Relaxed structures from a DFT study of the etch step (*NH)3SiF + HF(g) + HF(g) → (*NH)2SiF2 + *NH2 + HF(g) (HF breaking the Si-N back bond, with a second HF as the proton's relay; NH in place of three of the site's O neighbours) on α-cristobalite SiO2(101) with 4.9 single silanols per nm²

They can include metastable forms and reference structures, such as a clean host or a free molecule. Learned potentials proposed many of the starting structures, and made any amorphous part.

A slab (F2H19N3O60Si32), relaxed in r2SCAN+rVV10 with the first 40 atoms held:
116
Lattice="12.8567 0 0 -2.0524 12.6918 0 0 0 25" pbc="T T F"
H 7.08 2.814 6
H 3.353 5.987 6
H -0.375 9.16 6
H 8.755 12.333 6
H 1.73 0.184 6.474
H 10.859 3.357 6.474
H 7.132 6.53 6.474
H 3.405 9.703 6.474
O 5.86 1.102 7.332
O 2.133 4.275 7.332
O 11.262 7.448 7.332
O 7.535 10.621 7.332
Si 6.589 2.542 7.355
Si 2.862 5.715 7.355
Si -0.866 8.888 7.355
Si 8.264 12.061 7.355
Si 2.254 0.294 7.843
O 9.266 0.518 7.774
Si 11.383 3.467 7.843
O 5.539 3.691 7.774
Si 7.656 6.64 7.843
O 1.812 6.864 7.774
Si 3.929 9.813 7.843
O 10.942 10.037 7.774
O 0 2.816 7.898
O 9.129 5.989 7.898
O 5.402 9.162 7.898
O 1.675 12.335 7.898
Si 5.232 0.017 8.345
O 2.383 1.84 8.29
Si 1.505 3.19 8.345
O 11.512 5.013 8.29
Si 10.634 6.363 8.345
O 7.785 8.186 8.29
Si 6.907 9.536 8.345
O 4.058 11.358 8.29
O 7.806 2.577 8.414
O 4.078 5.75 8.414
O 0.351 8.923 8.414
O 9.48 12.096 8.414
Si 10.781 11.239 8.848
Si 9.102 1.715 8.858
O 10.407 2.67 8.866
Si 5.379 4.894 8.852
O 6.681 5.846 8.864
Si 1.649 8.064 8.852
O 2.951 9.027 8.87
O -0.772 12.193 8.862
O 1.534 3.889 9.796
O 10.621 7 9.829
O 6.98 10.134 9.832
O 5.258 0.608 9.852
O 8.879 1.121 10.347
O 1.451 7.486 10.345
O 10.605 10.663 10.343
O 5.192 4.32 10.352
H 5.067 11.866 10.799
O 0.119 2.219 11.19
Si 0.841 3.663 11.227
Si 6.212 9.911 11.242
H 4.036 10.647 11.228
Si 4.599 0.522 11.332
O 9.133 5.397 11.287
Si 9.939 6.805 11.278
O 5.548 8.432 11.314
N 4.954 11.046 11.384
O 3.467 1.688 11.485
O 1.873 11.745 11.46
O -0.2 4.85 11.552
O 8.958 8.047 11.606
Si 9.436 1.326 11.868
Si 5.658 4.508 11.891
Si 1.935 7.689 11.878
Si -1.761 10.907 11.867
O 10.944 0.762 11.991
O 7.12 3.873 12.148
O 3.397 7.053 12.099
O -0.291 10.285 12.107
O 9.505 2.915 12.173
O 2.081 9.261 12.235
O -1.594 12.479 12.203
Si 12.467 1.156 12.306
O 5.763 6.044 12.327
O 1.991 3.717 12.368
Si 8.671 4.281 12.38
O 11.112 6.82 12.397
Si 4.935 7.426 12.429
O 7.381 10.062 12.369
N 5.736 0.895 12.55
Si 1.245 10.627 12.461
Si 3.26 2.773 12.681
Si -0.422 5.951 12.727
Si 8.71 9.198 12.727
H 5.691 1.893 12.751
O 4.603 3.677 12.808
O 0.859 6.936 12.824
O 10.001 10.18 12.814
N 8.552 0.381 12.972
H 7.065 12.285 13.277
Si 6.967 0.315 13.564
O -0.213 1.826 13.78
O 8.898 4.882 13.87
O 5.026 8.07 13.907
O 1.364 11.15 13.994
O 2.869 2.039 14.081
O -0.766 5.206 14.132
H 0.679 1.764 14.152
H 9.806 4.868 14.2
H 5.898 8.295 14.249
O 8.354 8.529 14.165
F 4.592 11.59 14.202
H -0.33 4.369 14.322
H 3.399 1.291 14.373
H 2.216 11.011 14.422
H 8.846 7.755 14.451
F 6.867 1.31 14.805

A slab (F2H19N3O60Si32), relaxed in r2SCAN+rVV10 with the first 40 atoms held:
116
Lattice="12.8567 0 0 -2.0524 12.6918 0 0 0 25" pbc="T T F"
H 7.08 2.814 6
H 3.353 5.987 6
H -0.375 9.16 6
H 8.755 12.333 6
H 1.73 0.184 6.474
H 10.859 3.357 6.474
H 7.132 6.53 6.474
H 3.405 9.703 6.474
O 5.86 1.102 7.332
O 2.133 4.275 7.332
O 11.262 7.448 7.332
O 7.535 10.621 7.332
Si 6.589 2.542 7.355
Si 2.862 5.715 7.355
Si -0.866 8.888 7.355
Si 8.264 12.061 7.355
Si 2.254 0.295 7.843
O 9.267 0.518 7.774
Si 11.383 3.467 7.843
O 5.539 3.691 7.774
Si 7.656 6.64 7.843
O 1.812 6.864 7.774
Si 3.929 9.813 7.843
O 10.941 10.037 7.774
O 0 2.816 7.898
O 9.129 5.989 7.898
O 5.402 9.162 7.898
O 1.675 12.335 7.898
Si 5.232 0.017 8.345
O 2.383 1.84 8.29
Si 1.505 3.19 8.345
O 11.512 5.013 8.29
Si 10.634 6.363 8.345
O 7.785 8.186 8.29
Si 6.907 9.536 8.345
O 4.058 11.358 8.29
O 7.806 2.577 8.414
O 4.078 5.75 8.414
O 0.351 8.923 8.414
O 9.481 12.096 8.414
Si 9.104 1.72 8.846
Si 5.376 4.894 8.85
Si 1.646 8.061 8.848
O 10.41 2.668 8.862
O 6.679 5.847 8.862
O 2.951 9.018 8.864
Si 10.773 11.237 8.852
O -0.772 12.184 8.864
O 1.542 3.894 9.793
O 10.732 7.028 9.803
O 6.947 10.13 9.849
O 5.268 0.587 9.867
O 5.196 4.316 10.35
O 1.437 7.444 10.323
O 10.496 10.697 10.346
O 8.901 1.156 10.356
H 5.571 12.061 10.994
O 9.032 5.615 11.2
Si 10.04 6.882 11.239
Si 4.553 0.401 11.316
O 0.304 2.178 11.272
Si 0.946 3.658 11.268
Si 6.318 9.928 11.325
O 1.745 11.663 11.314
O 5.491 8.531 11.367
O 3.54 1.654 11.516
O 9.154 8.186 11.524
O -0.153 4.777 11.626
N 5.382 11.307 11.649
Si 9.576 1.575 11.782
Si 1.932 7.642 11.849
Si 11.064 10.886 11.849
O 11 0.835 11.907
O 9.73 3.184 11.862
Si 5.723 4.488 11.869
O -0.36 10.16 11.918
O 7.218 3.878 12.045
O 3.417 7.036 12.033
Si 8.744 4.408 12.224
O 2.004 9.204 12.225
O -1.565 12.438 12.22
Si 12.53 1.134 12.332
O 2.161 3.766 12.334
O 5.8 6.043 12.3
Si 1.14 10.557 12.342
O 11.155 6.734 12.389
Si 4.94 7.411 12.406
O 7.456 9.902 12.48
N 5.62 0.432 12.668
Si 3.369 2.76 12.695
O 4.748 3.614 12.828
Si -0.368 5.899 12.786
O 0.914 6.875 12.833
Si 8.841 9.141 12.785
O 10.044 10.212 12.91
H 5.914 1.355 12.964
N 8.6 1.054 13.083
Si 4.634 11.858 13.057
F 3.777 10.563 13.524
H 8.173 1.789 13.633
H 9.085 0.444 13.726
O 12.55 1.735 13.834
O 9.069 4.839 13.76
O 5.141 7.936 13.933
O 1.094 11.164 13.853
H 8.895 5.749 14.029
O 2.959 2.03 14.089
O 8.675 8.242 14.134
H 3.251 1.12 14.208
H 0.551 1.94 14.226
H 4.658 8.737 14.164
O -0.531 5.248 14.253
H 11.51 4.766 14.418
H 1.871 10.979 14.385
H 7.798 8.271 14.531
F 5.356 12.008 14.472
